Relaxed structures from a DFT study of randomly placed Si vacancies in PtSi (Pnma); 12.0 per 100 lattice sites, or 24% of the Si sites

They can include metastable forms, forms that only their symmetry keeps from distorting, and reference structures, such as a clean host or a free molecule. Many lattices were held, and may come from another functional. Learned potentials proposed many of the starting structures, and made any amorphous part.

A periodic cell (100 Pt and 76 Si atoms), relaxed in PBEsol with the lattice free:
176
Lattice="5.3309 3.4294 -11.9654 10.9305 6.7562 6.0775 5.4315 -13.5428 0.0988" pbc="T T T"
Si 7.004 -0.848 -11.429
Pt 11.014 -6.054 -10.9
Pt 10.984 -9.184 -10.775
Pt 8.118 -2.617 -10.117
Pt 8.082 0.891 -10.061
Pt 8.045 4.618 -9.87
Si 9.954 -4.505 -9.564
Si 9.688 2.76 -9.522
Si 9.98 -7.568 -9.44
Si 9.781 -0.831 -9.45
Si 4.467 2.839 -9.416
Si 11.715 4.37 -8.585
Si 6.288 -2.637 -8.505
Si 11.752 -2.6 -8.519
Si 11.773 0.941 -8.531
Si 6.253 1.042 -8.421
Pt 8.152 -4.356 -7.784
Pt 8.069 2.587 -7.752
Pt 8.068 -7.822 -7.705
Pt 13.523 -4.127 -7.672
Pt 8.099 -0.902 -7.717
Pt 13.521 2.596 -7.693
Pt 13.514 -0.811 -7.641
Pt 13.56 5.994 -7.631
Pt 13.437 -7.395 -7.502
Pt 10.715 -7.909 -7.216
Pt 10.805 -4.38 -7.233
Pt 5.395 -0.826 -7.172
Pt 5.275 2.77 -7.179
Pt 16.31 -4.019 -7.125
Pt 16.268 -0.898 -7.111
Pt 10.804 -0.806 -7.129
Pt 10.81 2.64 -7.138
Pt 16.22 2.566 -7.054
Pt 10.885 6.024 -7.079
Si 9.282 -6.151 -6.386
Si 9.184 -2.649 -6.403
Si 19.856 -2.519 -6.366
Si 9.075 0.908 -6.4
Si 9.025 4.403 -6.449
Si 14.659 -5.789 -6.301
Si 14.599 0.882 -6.308
Si 14.544 4.264 -6.257
Si 14.612 7.759 -6.316
Si 14.577 -2.506 -6.223
Si 7.196 -7.766 -5.47
Si 7.201 -4.294 -5.477
Si 18.105 2.308 -5.464
Si 7.072 2.645 -5.522
Si 12.254 -7.499 -5.414
Si 12.576 -4.247 -5.432
Si 7.097 -0.789 -5.445
Si 12.58 2.614 -5.381
Si 12.431 -0.9 -5.338
Si 12.547 6.079 -5.316
Pt 10.814 4.297 -4.784
Pt 5.453 -5.99 -4.701
Pt 10.817 -2.735 -4.705
Pt 5.359 -2.52 -4.741
Pt 5.405 0.927 -4.732
Pt 10.837 0.916 -4.719
Pt 16.357 4.115 -4.657
Pt 10.773 -9.343 -4.612
Pt 10.832 -5.672 -4.585
Pt 16.345 -2.71 -4.559
Pt 16.287 0.911 -4.597
Pt 16.354 7.704 -4.641
Pt 16.348 -5.705 -4.536
Pt 8.104 -2.532 -4.167
Pt 8.153 -5.996 -4.12
Pt 13.604 -5.932 -4.064
Pt 19.129 -2.419 -4.144
Pt 19.045 0.612 -4.081
Pt 2.68 0.829 -4.098
Pt 13.563 0.845 -4.093
Pt 8.17 0.95 -4.11
Pt 13.564 4.322 -4.053
Pt 8.102 4.376 -4.146
Pt 13.658 7.837 -4.098
Pt 8.09 -9.332 -3.978
Pt 13.519 -2.546 -4.003
Si 4.327 -4.294 -3.425
Si 9.995 -0.973 -3.388
Si 15.306 5.949 -3.376
Si 9.929 -7.497 -3.328
Si 15.337 -0.897 -3.335
Si 4.367 -0.764 -3.327
Si 4.328 2.538 -3.323
Si 9.97 2.695 -3.305
Si 9.985 6.001 -3.338
Si 14.974 -4.19 -2.95
Si 6.432 0.88 -2.451
Si 6.461 -5.995 -2.412
Si 17.314 -2.633 -2.424
Si 6.384 -2.495 -2.438
Si 17.309 0.732 -2.419
Si 6.311 -9.459 -2.276
Si 11.787 -9.131 -2.314
Si 17.279 -5.824 -2.272
Si 11.866 0.83 -2.309
Pt 8.109 -4.187 -1.75
Pt 8.196 -0.84 -1.81
Pt 13.594 -0.841 -1.678
Pt 8.13 2.68 -1.741
Pt 13.613 6.124 -1.682
Pt 8.021 -11.101 -1.571
Pt 8.209 -7.678 -1.604
Pt 13.586 -7.523 -1.641
Pt 18.956 -4.179 -1.589
Pt 2.616 -0.735 -1.611
Pt 13.634 2.456 -1.636
Pt 10.946 -7.203 -1.2
Pt 10.963 -1.096 -1.232
Pt 5.422 -7.632 -1.106
Pt 5.348 -4.255 -1.139
Pt 10.783 -4.211 -1.074
Pt 5.411 -0.791 -1.126
Pt 5.382 2.593 -1.139
Pt 10.813 2.658 -1.075
Pt 10.891 5.908 -1.124
Pt 13.523 -3.481 -1.02
Pt 16.307 -0.925 -1.013
Pt 16.375 2.452 -1.004
Pt 16.199 -4.13 -0.935
Si 3.621 -6.022 -0.462
Si 12.78 -5.606 -0.472
Si 9.109 -5.877 -0.358
Si 9.158 -2.504 -0.38
Si 3.568 -2.441 -0.369
Si 9.225 0.796 -0.428
Si 14.552 4.279 -0.447
Si 14.572 0.719 -0.284
Si 9.109 4.471 -0.283
Si 8.949 -9.409 -0.161
Si 3.367 0.902 -0.09
Si 7.183 -4.192 0.527
Si 7.255 2.52 0.54
Si 12.659 6.013 0.519
Si 18.192 -4.301 0.637
Si 12.599 2.518 0.58
Pt 5.49 -5.968 1.213
Pt 5.455 -2.52 1.213
Pt 10.954 0.829 1.244
Pt 5.444 0.998 1.176
Pt 10.902 -9.497 1.348
Pt 10.995 -5.951 1.345
Pt 11 -2.543 1.264
Pt 10.952 4.394 1.332
Pt 13.741 -6.39 1.541
Pt 16.421 -5.926 1.487
Pt 16.365 -2.777 1.483
Pt 13.657 -2.45 1.584
Pt 8.261 -5.926 1.884
Pt 8.255 -2.45 1.87
Pt 8.249 0.738 1.852
Pt 13.613 0.724 1.869
Pt 8.271 4.187 1.879
Pt 13.614 4.254 1.942
Pt 8.178 -9.447 2.015
Si 14.737 -4.423 2.369
Si 9.897 -7.727 2.558
Si 9.942 -4.224 2.607
Si 10.082 -0.826 2.645
Si 9.982 2.52 2.588
Si 15.354 -1.006 2.676
Si 12.304 -5.896 3.437
Si 11.973 -2.553 3.442
Si 11.826 -9.278 3.534
Si 11.825 4.318 3.607
Pt 13.675 -7.753 4.244
Pt 13.59 -0.971 4.249
Pt 16.279 -4.781 4.33
Pt 13.554 2.549 4.34
Pt 13.61 -4.073 4.456
Pt 10.884 2.473 4.884
Pt 10.894 6.011 4.91

A periodic cell (100 Pt and 76 Si atoms), relaxed in PBEsol with the lattice free:
176
Lattice="-5.4738 3.3411 12.061 10.9306 -6.7721 6.0492 10.8567 10.0079 -0.0375" pbc="T T T"
Si 7.22 5.924 0.467
Pt 5.501 4.264 1.117
Pt 10.774 7.275 1.259
Pt 2.777 0.669 1.749
Pt 8.17 4.131 1.826
Pt 8.052 7.53 1.914
Si 9.822 9.082 2.473
Si 9.857 2.522 2.591
Si 4.654 5.797 2.696
Si 6.357 -2.769 3.33
Si 11.904 7.338 3.336
Si 1.016 0.765 3.443
Si 6.205 0.763 3.431
Si 11.81 4.234 3.415
Pt 13.707 5.735 4.032
Pt 8.013 -0.861 4.129
Pt 2.733 -0.888 4.208
Pt 2.781 2.442 4.173
Pt 13.636 2.585 4.219
Pt 7.876 5.778 4.165
Pt 8.155 2.228 4.277
Pt 8.122 9.173 4.254
Pt 8.32 -3.767 4.47
Pt 10.843 9.037 4.736
Pt 5.43 -1.092 4.844
Pt -0.012 2.465 4.798
Pt 10.881 2.526 4.826
Pt 5.478 2.569 4.789
Pt 16.336 2.647 4.841
Pt 10.795 -0.913 4.858
Pt 16.414 5.738 4.893
Pt 10.921 5.814 4.856
Pt 5.371 6.038 4.884
Si 3.966 0.756 5.464
Si 3.844 4.214 5.46
Si 9.025 4.206 5.483
Si 19.835 4.301 5.543
Si 9.032 7.267 5.491
Si 14.587 7.313 5.532
Si 14.535 0.809 5.563
Si 8.979 10.972 5.593
Si 14.612 4.285 5.65
Si 7.368 -1.005 6.392
Si 1.816 2.435 6.378
Si 1.767 -1.061 6.462
Si 18.123 2.38 6.516
Si 7.158 2.518 6.464
Si 1.718 5.94 6.468
Si 7.197 9.058 6.479
Si 12.789 -4.253 6.615
Si 12.564 2.489 6.575
Pt 10.907 -5.931 7.237
Pt 10.929 -2.686 7.217
Pt 0.006 0.735 7.181
Pt 16.291 0.722 7.209
Pt 10.847 0.764 7.25
Pt 0.071 4.093 7.158
Pt 10.873 7.345 7.199
Pt 5.485 -2.469 7.328
Pt 16.403 4.078 7.349
Pt 5.469 4.169 7.257
Pt 10.941 4.275 7.253
Pt 5.415 7.679 7.302
Pt 5.505 0.502 7.363
Pt 8.148 -2.813 7.672
Pt 2.783 0.753 7.721
Pt 8.179 7.236 7.737
Pt 13.587 7.187 7.698
Pt 13.618 0.658 7.794
Pt 8.151 0.813 7.804
Pt 2.767 4.172 7.787
Pt 13.67 4.247 7.847
Pt 8.216 4.272 7.768
Pt 2.74 7.618 7.83
Pt 8.102 10.827 7.84
Pt 13.71 -2.437 7.901
Pt 19.085 4.148 7.879
Si 9.737 -1.037 8.473
Si 4.551 2.346 8.542
Si -1.15 2.503 8.497
Si 9.849 2.569 8.496
Si 9.717 9.004 8.505
Si 15.351 2.371 8.613
Si 4.421 5.952 8.572
Si 9.865 -4.224 8.67
Si 15.401 5.866 8.678
Si 11.896 -2.592 9.444
Si 1.066 0.677 9.432
Si 11.824 0.764 9.419
Si 0.966 4.113 9.435
Si 11.788 7.386 9.375
Si 6.144 10.829 9.448
Si 6.408 -2.535 9.511
Si 6.418 4.192 9.475
Si 11.828 4.255 9.488
Si 6.502 7.55 9.463
Si 6.568 0.556 9.603
Si 17.397 4.163 9.63
Pt 2.736 -1.068 10.041
Pt 13.604 -0.86 10.25
Pt 2.714 2.378 10.19
Pt 8.112 2.51 10.241
Pt 13.582 2.48 10.198
Pt 8.176 5.811 10.237
Pt -2.81 2.282 10.33
Pt 2.645 5.834 10.258
Pt 13.579 5.949 10.323
Pt 2.668 9.364 10.31
Pt 8.091 9.361 10.335
Pt 8.164 -4.039 10.411
Pt 8.219 -1.176 10.393
Pt -0.064 2.411 10.747
Pt 10.824 9.123 10.706
Pt 10.887 -0.919 10.812
Pt 10.87 2.45 10.807
Pt -0.044 5.864 10.761
Pt 5.399 9.119 10.843
Pt 5.403 2.366 10.869
Pt 16.319 2.366 10.858
Pt 16.286 5.801 10.933
Pt 5.334 5.851 10.889
Pt 5.448 -0.95 10.972
Pt 10.916 5.88 10.993
Si 3.592 0.473 11.574
Si 9.072 0.668 11.575
Si -1.785 4.068 11.594
Si 3.642 4.089 11.614
Si 14.502 4.134 11.643
Si 9.21 4.177 11.624
Si 3.617 7.641 11.639
Si 9.16 7.58 11.611
Si 14.548 0.895 11.677
Si 7.178 2.415 12.545
Si 7.118 5.834 12.47
Si 7.202 9.253 12.55
Si 6.927 12.353 12.514
Si 1.567 2.26 12.554
Si 1.543 5.831 12.613
Si 12.7 6.033 12.636
Pt -0.036 0.595 13.242
Pt 10.9 0.78 13.219
Pt 0.009 4.029 13.223
Pt 5.551 -2.57 13.349
Pt 5.439 0.789 13.318
Pt 16.321 3.925 13.265
Pt 5.396 4.11 13.284
Pt 10.905 4.19 13.316
Pt 5.438 7.595 13.27
Pt 10.975 7.776 13.313
Pt 8.294 -2.633 13.412
Pt 2.738 0.563 13.803
Pt 8.163 0.658 13.839
Pt 2.673 4.087 13.845
Pt 13.63 4.084 13.849
Pt 8.182 7.44 13.816
Pt 8.287 10.916 13.775
Pt 8.131 4.18 13.92
Pt 13.555 7.618 14.14
Si 9.837 -1.012 14.451
Si 15.219 5.777 14.48
Si 9.855 2.45 14.56
Si 10.086 6.076 14.623
Si 4.493 -0.951 14.729
Si 4.361 2.39 14.718
Si 6.816 -2.673 15.346
Si 11.948 0.863 15.492
Si 11.885 4.24 15.537
Si 6.375 0.773 15.611
Si 6.393 4.087 15.659
Pt 8.229 -0.862 16.281
Pt 8.154 2.399 16.251
Pt 13.587 5.742 16.376
Pt 16.266 5.947 16.749
Pt 10.854 2.505 16.837
Pt 5.563 -1.051 16.899
Si 9.115 0.842 17.763

A periodic cell (100 Pt and 76 Si atoms), relaxed in PBEsol with the lattice free:
176
Lattice="-10.8543 -3.3679 -6.0702 -5.4381 6.6888 12.1863 0.0348 13.3825 -6.0794" pbc="T T T"
Pt -10.747 7.73 -10.788
Pt -7.914 10.485 -10.318
Si -9.734 10.702 -8.743
Si -9.75 4.169 -8.562
Si -9.771 7.745 -8.594
Pt -8.134 5.97 -7.874
Pt -8.025 9.242 -7.707
Pt -5.457 9.259 -7.358
Pt -10.85 12.411 -7.359
Pt -5.539 12.512 -7.392
Pt -10.799 2.416 -7.285
Pt -10.809 5.895 -7.224
Pt -10.861 9.301 -7.158
Si -7.147 4.087 -6.583
Si -8.92 12.549 -5.825
Si -3.747 12.568 -5.715
Si -8.943 5.768 -5.591
Si -9.05 9.244 -5.628
Si -3.821 9.27 -5.599
Pt -10.628 -2.658 -4.86
Pt -10.746 4.145 -4.868
Pt -5.345 4.067 -4.929
Pt -5.419 7.454 -4.866
Pt -10.704 0.763 -4.772
Pt -10.83 7.503 -4.794
Pt -5.448 11.019 -4.782
Pt -10.801 11.049 -4.699
Pt -8.006 3.91 -4.346
Pt -8.132 7.538 -4.251
Pt -8.125 10.938 -4.266
Pt -13.573 14.069 -4.334
Pt -8.246 14.193 -4.295
Pt -2.626 14.175 -4.259
Pt -7.92 0.972 -4.173
Pt -2.693 7.606 -4.177
Pt -2.709 10.923 -4.197
Pt -13.555 10.943 -4.126
Si -6.518 5.714 -3.56
Si -11.731 -1.021 -3.549
Si -11.79 2.44 -3.533
Si -11.822 5.762 -3.453
Si -6.428 9.217 -3.518
Si -11.8 9.291 -3.491
Si -0.919 9.381 -3.451
Si -6.567 12.61 -3.329
Si -11.753 12.711 -3.29
Si -4.772 0.779 -2.733
Si -9.624 0.717 -2.564
Si -4.585 3.989 -2.605
Si -9.682 4.061 -2.609
Si -4.504 14.179 -2.615
Si -9.775 7.543 -2.507
Si -4.568 7.484 -2.546
Si -4.45 11.018 -2.459
Si -9.696 11.125 -2.42
Pt -8.127 -1.056 -1.901
Pt -2.735 2.369 -1.777
Pt -13.598 5.842 -1.793
Pt -8.199 5.809 -1.834
Pt -2.754 5.881 -1.769
Pt -13.537 9.16 -1.754
Pt -8.197 9.243 -1.822
Pt -8.328 12.955 -1.752
Pt -8.118 2.458 -1.689
Pt -2.698 9.247 -1.75
Pt -13.643 12.748 -1.742
Pt -2.744 12.726 -1.719
Pt -10.876 2.446 -1.251
Pt -5.543 5.703 -1.28
Pt -5.507 9.252 -1.265
Pt -5.547 15.81 -1.253
Pt -5.55 2.403 -1.224
Pt -10.841 5.765 -1.198
Pt -10.838 9.294 -1.174
Pt -10.881 15.675 -1.226
Pt -5.603 12.663 -1.135
Pt -10.968 12.763 -1.057
Si -12.612 0.638 -0.524
Si -12.594 11.005 -0.465
Si -1.612 0.729 -0.365
Si -12.589 4.126 -0.447
Si -1.684 4.123 -0.426
Si -12.523 7.451 -0.396
Si -1.701 7.515 -0.382
Si -1.734 11.028 -0.413
Si -3.769 2.437 0.44
Si -9.08 2.546 0.445
Si -8.903 5.836 0.398
Si -8.876 9.334 0.427
Si -8.928 15.834 0.416
Si -3.824 15.765 0.399
Si -3.947 5.923 0.51
Si -14.555 9.149 0.527
Si -3.825 9.243 0.519
Si -3.686 12.633 0.491
Si -9.001 12.684 0.457
Si -14.479 12.849 0.534
Pt -10.884 0.726 1.106
Pt -5.516 0.746 1.236
Pt -5.48 4.092 1.239
Pt -10.733 7.399 1.207
Pt -10.813 10.908 1.227
Pt -5.399 10.972 1.225
Pt -10.807 4.262 1.257
Pt -5.457 7.69 1.275
Pt -5.438 14.091 1.356
Pt -10.782 14.411 1.353
Pt -8.05 7.567 1.731
Pt -13.493 4.114 1.807
Pt -2.717 4.193 1.807
Pt -13.503 7.405 1.806
Pt -2.711 7.504 1.837
Pt -13.536 10.937 1.833
Pt -7.994 11.016 1.76
Pt -8.156 4.219 1.92
Pt -2.687 10.865 1.916
Pt -8.067 14.235 1.949
Pt -13.439 14.418 1.9
Pt -8.146 17.576 1.901
Si -11.773 9.101 2.521
Si -6.418 15.935 2.545
Si -11.705 2.394 2.589
Si -6.576 2.443 2.583
Si -6.364 5.927 2.61
Si -11.831 12.702 2.585
Si -4.722 10.758 3.447
Si -9.729 10.901 3.444
Si -10.128 17.602 3.362
Si -4.572 17.666 3.373
Si -4.538 4.152 3.534
Si -9.684 7.442 3.471
Si -15.206 4.044 3.579
Si -9.967 4.082 3.56
Si -15.202 7.405 3.554
Si -4.495 14.193 3.56
Si -9.825 14.283 3.575
Pt -13.557 2.275 4.164
Pt -2.783 2.35 4.186
Pt -2.73 5.774 4.231
Pt -13.497 9.092 4.182
Pt -8.258 2.452 4.28
Pt -13.491 5.724 4.293
Pt -8.067 9.285 4.307
Pt -8.167 5.685 4.39
Pt -8.086 12.445 4.393
Pt -8.111 15.978 4.39
Pt -10.864 5.872 4.815
Pt -5.449 5.946 4.84
Pt -5.427 8.998 4.81
Pt -10.794 9.169 4.762
Pt -10.862 12.534 4.848
Pt -16.236 5.78 4.927
Pt -5.395 12.488 4.922
Pt -5.426 15.975 4.937
Pt -5.317 19.192 4.971
Si -12.778 3.911 5.703
Si -7.164 7.473 5.671
Si -7.104 14.187 5.663
Si -12.768 7.424 5.79
Si -7.121 17.709 5.757
Si -3.686 5.813 6.48
Si -3.803 9.1 6.517
Si -8.986 9.219 6.492
Si -9.245 5.788 6.599
Si -9.058 12.48 6.562
Pt -10.799 3.955 7.194
Pt -10.759 7.639 7.18
Pt -5.511 4.299 7.287
Pt -5.385 7.349 7.391
Pt -5.448 10.815 7.388
Pt -5.394 14.289 7.377
Pt -8.121 7.471 7.945
Pt -8.144 10.83 8.054
Si -6.389 9.061 8.745
Si -6.425 12.541 8.734
Pt -8.204 5.902 10.366
